Relaxed structures from a DFT study of the Frank partial of vacancy type in AlSb (F-43m)

They can include metastable forms and reference structures, such as a clean host or a free molecule. Learned potentials proposed many of the starting structures, and made any amorphous part.

A clean dipole's atoms and cell (154 Al and 154 Sb atoms), relaxed in r2SCAN:
308
Lattice="23.9723 -22.8018 -2.4473 21.6159 22.8018 2.0619 0 0 8.7394" pbc="T T T"
Sb 36.016 -8.037 -0.362
Al 38.46 -6.854 -0.377
Sb 38.488 -4.136 -0.395
Al 33.473 -3.633 -0.408
Al 41.012 -3.144 -0.398
Sb 18.621 -2.127 -0.357
Sb 33.604 -12.135 -0.294
Al 28.549 -11.615 -0.262
Sb 28.604 -8.937 -0.258
Al 31.075 -7.804 -0.281
Sb 15.829 -5.154 -0.338
Al 18.458 -4.719 -0.253
Al 21.085 -1.273 -0.258
Sb 20.767 -19.648 -0.243
Al 23.35 -18.805 -0.248
Sb 23.409 -16.136 -0.239
Al 25.97 -15.255 -0.249
Al 18.255 -15.164 -0.218
Sb 26.021 -12.584 -0.248
Sb 18.289 -12.476 -0.215
Al 20.874 -11.76 -0.228
Sb 20.903 -9.112 -0.229
Al 23.453 -8.304 -0.238
Al 15.827 -7.823 -0.238
Sb 23.46 -5.669 -0.23
Sb 31.152 -5.113 -0.246
Al 25.974 -4.801 -0.228
Sb 25.84 -2.191 -0.162
Al 13.278 -11.058 -0.138
Sb 13.226 -8.349 -0.112
Al 8.256 -6.915 -0.071
Al 28.281 -1.262 -0.137
Sb 28.214 1.336 -0.054
Sb 8.265 -4.201 -0.044
Al 10.83 -3.41 -0.012
Sb 3.16 -0.435 0.023
Al 8.279 0.421 0.033
Sb 10.74 -0.647 0.182
Sb 13.995 0.797 0.26
Al 30.79 1.668 0.404
Sb 15.062 -1.58 1.503
Sb 37.231 -0.498 1.723
Al 34.686 0.395 1.658
Al 34.719 -7.221 1.823
Sb 34.761 -4.462 1.783
Al 37.202 -3.252 1.789
Sb 44.879 -0.42 1.793
Al 42.331 0.459 1.777
Al 37.206 4.133 1.847
Sb 24.66 -19.666 1.933
Al 27.23 -18.784 1.929
Sb 27.269 -16.103 1.933
Al 22.115 -15.28 1.949
Al 29.804 -15.143 1.921
Sb 29.843 -12.445 1.918
Al 24.722 -11.76 1.939
Al 32.309 -11.312 1.892
Sb 24.765 -9.105 1.941
Sb 17.055 -8.814 1.948
Sb 32.366 -8.598 1.896
Al 27.292 -8.165 1.931
Sb 19.675 -5.584 1.948
Sb 27.32 -5.515 1.948
Al 14.611 -4.222 1.866
Al 17.625 -1.209 1.864
Sb 34.628 3.257 1.88
Sb 37.293 6.875 1.876
Al 32.378 8.366 1.933
Sb 19.533 -16.074 1.963
Sb 22.165 -12.618 1.951
Sb 14.483 -12.122 2.034
Al 17.063 -11.485 1.971
Al 19.652 -8.214 1.957
Al 22.211 -4.794 1.953
Al 29.803 -4.457 1.954
Sb 22.154 -2.164 1.988
Sb 29.704 -1.83 2.026
Al 24.64 -1.314 2.019
Sb 17.684 1.374 1.982
Al 20.066 2.303 2.028
Sb 32.331 11.077 1.951
Sb 24.701 11.814 2.045
Al 27.287 12.504 2.028
Sb 27.29 15.175 2.025
Al 22.147 16.161 2.046
Sb 22.192 18.828 2.047
Al 24.768 19.675 2.043
Sb 9.472 -7.955 2.105
Al 12.036 -7.266 2.096
Sb 24.618 1.312 2.076
Al 27.06 2.201 2.121
Sb 27.13 4.799 2.066
Sb 19.704 4.885 2.074
Al 14.432 5.063 2.118
Al 29.733 5.269 2.114
Al 22.197 5.746 2.071
Sb 14.501 7.77 2.117
Sb 29.761 7.916 2.053
Sb 22.16 8.37 2.067
Al 16.971 8.924 2.088
Al 24.697 9.178 2.055
Sb 17.027 11.604 2.083
Al 11.992 12.031 2.103
Al 19.548 12.596 2.065
Sb 19.593 15.267 2.058
Sb 11.998 -4.527 2.153
Sb 4.446 -4.024 2.163
Al 7.022 -3.193 2.154
Sb 7.025 -0.466 2.246
Al 4.483 0.446 2.21
Sb 4.567 3.148 2.194
Sb 12.103 3.555 2.231
Al 7.123 4.086 2.187
Sb 7.126 6.802 2.181
Al 9.597 7.928 2.162
Al 12.053 0.723 2.322
Al 31.371 0.226 2.572
Sb 14.341 -0.016 3.713
Sb 33.549 -0.828 3.816
Al 38.496 0.467 3.923
Sb 36.014 -8.029 4.011
Al 38.461 -6.851 3.996
Sb 38.49 -4.134 3.976
Al 33.469 -3.634 3.962
Al 41.014 -3.143 3.973
Sb 41.036 -0.438 3.957
Sb 38.502 3.195 4.021
Al 41.082 4.043 4.008
Sb 20.771 -19.648 4.126
Al 23.355 -18.805 4.122
Sb 23.411 -16.135 4.131
Al 25.973 -15.256 4.121
Sb 26.023 -12.584 4.122
Sb 33.594 -12.111 4.083
Al 20.874 -11.766 4.137
Al 28.552 -11.616 4.107
Sb 20.908 -9.12 4.131
Sb 28.604 -8.937 4.113
Al 23.456 -8.306 4.126
Al 15.827 -7.838 4.136
Al 31.077 -7.808 4.089
Sb 23.462 -5.672 4.131
Sb 15.841 -5.171 4.066
Sb 31.148 -5.114 4.127
Al 25.977 -4.805 4.136
Al 18.456 -4.689 4.136
Al 16.251 1.867 4.104
Al 33.546 4.522 4.097
Sb 33.574 7.266 4.1
Al 36.125 7.972 4.07
Al 31.126 12.138 4.148
Al 18.253 -15.163 4.152
Sb 18.287 -12.475 4.154
Al 13.28 -11.065 4.231
Sb 25.87 -2.194 4.175
Sb 18.476 -2.082 4.195
Al 20.982 -1.274 4.191
Al 28.307 -1.266 4.214
Sb 21.07 1.349 4.249
Sb 25.941 8.297 4.241
Al 28.538 8.888 4.237
Sb 28.53 11.548 4.21
Sb 20.855 11.786 4.248
Al 23.407 12.653 4.232
Sb 23.442 15.31 4.229
Al 18.297 16.109 4.243
Al 26.022 16.098 4.214
Sb 18.336 18.79 4.235
Al 20.891 19.695 4.233
Sb 13.227 -8.36 4.262
Al 8.274 -6.89 4.298
Sb 8.303 -4.162 4.321
Sb 28.24 1.331 4.288
Al 23.512 2.226 4.276
Sb 30.921 4.26 4.305
Sb 15.842 4.456 4.261
Sb 23.412 4.853 4.257
Al 18.318 5.533 4.254
Al 25.921 5.676 4.252
Sb 18.311 8.181 4.263
Al 13.213 8.538 4.308
Al 20.832 9.134 4.252
Sb 13.281 11.249 4.294
Al 15.731 12.416 4.269
Sb 15.78 15.112 4.257
Al 10.864 -3.295 4.352
Sb 3.152 -0.435 4.378
Al 0.607 0.449 4.366
Sb 8.392 3.208 4.395
Sb 10.875 7.128 4.373
Sb 10.833 -0.466 4.535
Al 8.306 0.457 4.465
Al 10.867 4.372 4.451
Al 30.815 1.663 4.795
Al 34.69 0.396 6.029
Sb 14.523 -1.492 6.142
Sb 37.234 -0.497 6.089
Al 42.335 0.459 6.149
Al 34.718 -7.217 6.195
Sb 34.762 -4.46 6.152
Al 14.567 -4.172 6.205
Al 37.202 -3.25 6.158
Sb 44.886 -0.42 6.165
Al 37.205 4.134 6.217
Sb 37.291 6.876 6.246
Sb 24.658 -19.668 6.307
Al 27.227 -18.785 6.307
Sb 19.533 -16.074 6.332
Sb 27.267 -16.104 6.306
Al 22.114 -15.277 6.318
Al 29.799 -15.138 6.295
Sb 22.164 -12.614 6.322
Sb 29.841 -12.442 6.291
Al 24.722 -11.757 6.309
Al 17.063 -11.486 6.343
Al 32.305 -11.305 6.273
Sb 24.761 -9.1 6.312
Sb 17.061 -8.815 6.322
Sb 32.365 -8.595 6.27
Al 19.662 -8.23 6.317
Al 27.289 -8.161 6.302
Sb 19.689 -5.606 6.306
Sb 27.316 -5.509 6.32
Al 22.224 -4.806 6.321
Al 29.798 -4.449 6.327
Sb 22.252 -2.179 6.314
Sb 34.626 3.257 6.251
Al 32.382 8.366 6.302
Sb 32.333 11.075 6.32
Sb 14.483 -12.121 6.407
Sb 29.682 -1.821 6.412
Al 24.715 -1.316 6.366
Al 17.187 -1.206 6.356
Sb 24.681 1.307 6.438
Sb 17.428 1.362 6.388
Al 19.87 2.248 6.404
Sb 27.143 4.802 6.434
Sb 19.661 4.851 6.441
Al 22.165 5.721 6.436
Sb 29.767 7.919 6.422
Sb 22.145 8.351 6.436
Al 24.686 9.171 6.424
Sb 17.029 11.6 6.448
Sb 24.702 11.811 6.414
Al 27.29 12.511 6.396
Al 19.547 12.596 6.433
Sb 27.304 15.188 6.393
Sb 19.592 15.267 6.426
Al 22.144 16.16 6.415
Sb 22.189 18.828 6.416
Al 24.764 19.674 6.412
Sb 9.451 -7.975 6.473
Al 12.01 -7.287 6.455
Sb 11.96 -4.566 6.497
Sb 4.445 -4.026 6.53
Al 7.021 -3.203 6.516
Al 27.113 2.204 6.481
Al 14.463 5.019 6.473
Al 29.743 5.274 6.482
Sb 14.525 7.738 6.466
Al 9.575 7.965 6.546
Al 16.98 8.918 6.451
Al 11.988 12.043 6.481
Sb 6.969 -0.482 6.597
Al 4.447 0.446 6.573
Sb 4.545 3.147 6.566
Sb 12.257 3.374 6.555
Al 7.093 4.09 6.571
Sb 7.116 6.808 6.558
Al 12.291 0.264 6.882
Al 31.367 0.224 6.974
Sb 33.56 -0.834 8.181
Sb 41.033 -0.438 8.325
Al 38.492 0.467 8.293
Sb 38.502 3.195 8.39
Al 41.082 4.044 8.376
Al 36.124 7.972 8.441
Al 33.543 4.522 8.469
Sb 33.574 7.267 8.472
Al 31.116 12.124 8.515
Sb 21.086 1.349 8.55
Al 16.281 2.055 8.637
Al 23.526 2.229 8.603
Sb 23.409 4.855 8.618
Al 18.365 5.604 8.638
Al 25.92 5.672 8.615
Sb 18.33 8.236 8.639
Sb 25.937 8.293 8.607
Al 28.533 8.88 8.605
Al 20.851 9.159 8.624
Sb 28.52 11.538 8.578
Sb 20.864 11.806 8.617
Al 15.732 12.406 8.636
Al 23.415 12.661 8.601
Sb 15.78 15.105 8.626
Sb 23.446 15.316 8.597
Al 18.296 16.106 8.613
Al 26.025 16.099 8.582
Sb 18.336 18.788 8.605
Al 20.892 19.695 8.604
Al 0.611 0.448 8.743
Sb 8.408 3.18 8.736
Al 10.898 4.321 8.696
Sb 30.919 4.265 8.678
Sb 15.881 4.617 8.673
Sb 10.886 7.09 8.705
Al 13.223 8.51 8.655
Sb 13.285 11.229 8.655

A clean dipole's atoms and cell (154 Al and 154 Sb atoms), relaxed in r2SCAN:
308
Lattice="23.2157 -23.1046 -1.9465 22.0112 23.1046 2.0308 0 0 8.7394" pbc="T T T"
Sb 26.144 -12.884 0.148
Al 28.673 -11.964 0.131
Sb 28.703 -9.292 0.129
Al 23.65 -8.442 0.141
Al 31.16 -8.195 0.124
Al 8.544 -7.189 0.107
Al 38.491 -6.754 0.136
Sb 23.637 -5.785 0.127
Sb 31.154 -5.563 0.098
Al 26.145 -4.962 0.108
Sb 8.589 -4.494 0.082
Sb 38.516 -4.006 0.119
Al 11.17 -3.913 0.065
Al 3.647 -3.21 0.064
Al 41.105 -3.079 0.118
Sb 26.188 -2.318 0.058
Al 28.672 -1.449 0.097
Al 21.319 -1.269 0.131
Sb 3.859 -0.508 0.053
Sb 41.246 -0.367 0.069
Sb 20.845 -19.914 0.187
Al 23.434 -19.094 0.187
Sb 23.53 -16.414 0.17
Al 26.091 -15.561 0.155
Al 18.499 -15.286 0.173
Sb 18.532 -12.611 0.171
Al 21.094 -11.891 0.161
Al 13.535 -11.278 0.161
Sb 21.114 -9.23 0.159
Sb 13.542 -8.603 0.183
Al 16.125 -7.991 0.207
Sb 36.063 -8.004 0.166
Al 18.723 -4.698 0.174
Al 33.286 -3.902 0.195
Sb 18.801 -2.065 0.205
Sb 16.153 -5.335 0.266
Al 13.829 -0.684 0.373
Al 32.289 -1.85 1.389
Sb 13.133 4.088 1.88
Al 10.381 8.115 1.986
Sb 10.483 10.833 2.043
Sb 32.793 0.628 2.144
Sb 5.424 3.076 2.125
Al 8.013 3.986 2.092
Sb 20.345 4.93 2.149
Al 30.359 5.249 2.145
Al 15.383 5.59 2.066
Sb 8.011 6.743 2.074
Sb 30.382 7.916 2.136
Sb 15.315 8.232 2.075
Sb 22.837 8.412 2.131
Al 32.959 8.546 2.144
Al 25.375 9.192 2.14
Al 17.794 9.282 2.105
Sb 32.961 11.221 2.148
Sb 25.396 11.854 2.123
Sb 17.82 11.956 2.097
Al 12.769 12.359 2.084
Al 27.964 12.55 2.129
Al 20.353 12.868 2.107
Sb 27.989 15.23 2.116
Sb 20.404 15.546 2.094
Al 22.968 16.39 2.1
Sb 23.067 19.07 2.081
Sb 37.383 -0.317 2.246
Al 5.269 0.361 2.214
Al 42.618 0.494 2.246
Sb 25.164 1.253 2.209
Al 27.688 2.05 2.191
Al 20.242 2.285 2.239
Sb 35.307 3.818 2.2
Al 37.877 4.432 2.21
Sb 27.773 4.68 2.165
Al 22.849 5.754 2.156
Sb 37.946 7.122 2.188
Sb 27.382 -16.436 2.336
Al 29.925 -15.492 2.311
Sb 22.316 -12.839 2.347
Sb 29.979 -12.781 2.313
Sb 14.753 -12.289 2.336
Al 24.862 -12.022 2.334
Al 32.403 -11.532 2.287
Sb 24.877 -9.36 2.328
Sb 32.506 -8.84 2.307
Al 27.396 -8.503 2.312
Al 19.905 -8.29 2.349
Sb 9.749 -8.196 2.298
Al 12.316 -7.532 2.336
Sb 27.339 -5.863 2.297
Sb 19.926 -5.642 2.348
Al 22.448 -4.855 2.317
Al 29.799 -4.935 2.274
Sb 12.328 -4.822 2.35
Sb 4.912 -4.152 2.251
Al 7.511 -3.378 2.272
Al 37.221 -3.113 2.317
Sb 29.86 -2.326 2.291
Sb 22.517 -2.206 2.299
Al 25.022 -1.389 2.25
Sb 7.851 -0.629 2.257
Sb 17.729 1.476 2.267
Sb 24.729 -19.988 2.372
Al 19.577 -18.993 2.371
Sb 19.694 -16.296 2.359
Al 22.262 -15.514 2.355
Al 17.324 -11.632 2.359
Sb 17.34 -8.97 2.379
Al 34.762 -7.245 2.362
Sb 34.779 -4.468 2.378
Al 14.935 -4.33 2.445
Al 17.524 -1.128 2.354
Sb 14.905 -1.678 2.608
Al 35.273 1.24 3.026
Al 11.687 4.61 4.105
Sb 11.683 7.373 4.158
Sb 21.944 22.668 4.215
Al 31.468 1.596 4.307
Sb 9.34 3.088 4.288
Al 4.105 3.976 4.303
Sb 31.575 4.264 4.315
Sb 24.048 4.826 4.346
Sb 16.7 4.922 4.268
Al 26.572 5.604 4.349
Al 19.156 5.843 4.325
Sb 34.151 7.582 4.346
Sb 26.597 8.254 4.326
Sb 19.092 8.485 4.296
Al 13.979 8.892 4.253
Al 29.174 8.9 4.322
Al 21.612 9.337 4.311
Sb 14.064 11.602 4.27
Sb 29.183 11.572 4.316
Sb 21.628 12 4.296
Al 31.759 12.221 4.336
Al 16.517 12.774 4.277
Al 24.178 12.809 4.304
Sb 16.57 15.484 4.269
Sb 24.232 15.484 4.289
Al 26.807 16.251 4.299
Al 19.115 16.423 4.272
Sb 19.185 19.113 4.25
Al 21.777 19.974 4.256
Al 3.642 -3.211 4.422
Sb 26.181 -2.323 4.441
Sb 3.841 -0.508 4.367
Al 1.293 0.426 4.357
Al 38.787 0.53 4.427
Sb 28.861 1.151 4.391
Sb 21.45 1.375 4.425
Al 23.972 2.176 4.399
Sb 39.013 3.298 4.388
Al 34.153 4.923 4.351
Al 36.745 8.14 4.369
Sb 23.534 -16.416 4.539
Al 26.095 -15.568 4.525
Al 18.497 -15.286 4.541
Sb 26.145 -12.889 4.516
Sb 18.532 -12.612 4.545
Al 28.674 -11.968 4.5
Al 21.093 -11.892 4.534
Al 13.535 -11.279 4.505
Sb 28.702 -9.295 4.496
Sb 21.113 -9.232 4.535
Sb 13.541 -8.603 4.494
Al 23.649 -8.443 4.515
Al 31.159 -8.2 4.491
Sb 36.065 -8.007 4.544
Al 8.551 -7.181 4.48
Al 38.497 -6.764 4.511
Sb 23.635 -5.788 4.504
Sb 31.151 -5.568 4.462
Al 26.142 -4.965 4.482
Al 18.722 -4.698 4.527
Sb 8.604 -4.483 4.476
Sb 38.529 -4.023 4.499
Al 33.284 -3.912 4.545
Al 41.121 -3.093 4.493
Sb 18.781 -2.064 4.505
Al 28.661 -1.451 4.478
Al 21.306 -1.268 4.467
Sb 41.323 -0.387 4.453
Al 9.114 0.277 4.527
Sb 13.886 1.919 4.476
Al 16.5 2.316 4.457
Sb 20.85 -19.916 4.56
Al 23.439 -19.096 4.558
Al 16.123 -7.99 4.561
Sb 16.151 -5.333 4.6
Al 11.186 -3.899 4.632
Al 13.908 -0.662 4.943
Sb 11.315 -1.26 5.302
Al 32.261 -1.826 5.659
Al 35.254 1.254 5.66
Sb 13.14 4.089 6.238
Al 15.385 5.595 6.433
Sb 8.002 6.753 6.443
Al 10.379 8.116 6.362
Sb 15.315 8.236 6.444
Sb 10.482 10.834 6.415
Sb 23.062 19.072 6.444
Sb 32.774 0.624 6.464
Sb 5.401 3.091 6.493
Sb 35.302 3.82 6.511
Al 7.998 4.002 6.463
Sb 27.772 4.679 6.538
Sb 20.35 4.936 6.519
Al 30.358 5.248 6.492
Al 22.853 5.758 6.526
Sb 30.381 7.914 6.509
Sb 22.84 8.415 6.499
Al 32.959 8.544 6.544
Al 25.378 9.195 6.506
Al 17.794 9.285 6.474
Sb 32.961 11.22 6.531
Sb 25.399 11.857 6.491
Sb 17.818 11.959 6.466
Al 12.77 12.356 6.458
Al 27.967 12.554 6.498
Al 20.352 12.871 6.476
Sb 27.995 15.235 6.489
Sb 20.4 15.549 6.462
Al 22.965 16.391 6.467
Al 29.807 -4.937 6.644
Sb 4.876 -4.165 6.618
Al 7.453 -3.376 6.638
Al 24.993 -1.39 6.62
Sb 7.603 -0.61 6.607
Sb 37.337 -0.296 6.589
Al 5.114 0.39 6.571
Al 42.646 0.49 6.643
Sb 25.162 1.251 6.592
Sb 17.743 1.473 6.64
Al 27.689 2.048 6.589
Al 20.248 2.292 6.608
Al 37.873 4.431 6.555
Sb 37.944 7.122 6.558
Sb 24.733 -19.988 6.747
Al 19.575 -18.989 6.739
Sb 27.383 -16.436 6.713
Sb 19.694 -16.294 6.727
Al 22.263 -15.515 6.723
Al 29.925 -15.491 6.687
Sb 22.32 -12.841 6.716
Sb 29.978 -12.779 6.685
Sb 14.736 -12.275 6.706
Al 24.865 -12.023 6.702
Al 17.313 -11.629 6.729
Al 32.401 -11.528 6.658
Sb 24.881 -9.362 6.697
Sb 17.325 -8.962 6.748
Sb 32.504 -8.836 6.678
Al 27.399 -8.503 6.681
Al 19.893 -8.284 6.718
Sb 9.751 -8.202 6.668
Al 12.354 -7.672 6.706
Al 34.754 -7.231 6.729
Sb 27.346 -5.864 6.666
Sb 19.908 -5.634 6.717
Sb 12.416 -5.023 6.723
Al 22.435 -4.851 6.686
Sb 34.761 -4.447 6.748
Al 37.206 -3.099 6.665
Sb 29.877 -2.331 6.657
Sb 22.477 -2.2 6.664
Al 17.684 -1.141 6.736
Al 14.984 -4.378 6.814
Sb 15.133 -1.743 7.002
Sb 11.297 -1.262 8.226
Al 11.697 4.595 8.466
Sb 11.688 7.365 8.527
Sb 9.337 3.086 8.634
Sb 16.694 4.919 8.635
Al 13.979 8.889 8.624
Sb 14.068 11.598 8.641
Al 16.52 12.773 8.649
Sb 16.575 15.483 8.644
Al 19.12 16.424 8.647
Sb 19.194 19.115 8.631
Al 21.789 19.977 8.63
Sb 21.983 22.671 8.6
Al 9.068 0.275 8.707
Al 31.563 1.621 8.69
Al 4.107 3.976 8.683
Sb 31.556 4.276 8.685
Sb 24.048 4.828 8.716
Al 34.146 4.808 8.722
Al 26.572 5.609 8.718
Al 19.151 5.839 8.695
Sb 34.169 7.5 8.718
Al 36.743 8.143 8.74
Sb 26.59 8.256 8.696
Sb 19.09 8.482 8.665
Al 29.166 8.894 8.691
Al 21.611 9.334 8.68
Sb 29.176 11.565 8.686
Sb 21.625 11.996 8.664
Al 31.747 12.226 8.705
Al 24.175 12.802 8.673
Sb 24.222 15.477 8.657
Al 26.795 16.241 8.667
Al 1.312 0.425 8.762
Al 38.695 0.605 8.777
Sb 28.934 1.148 8.762
Sb 21.443 1.374 8.797
Sb 13.867 1.933 8.833
Al 23.958 2.179 8.769
Al 16.488 2.312 8.821
Sb 38.999 3.337 8.756
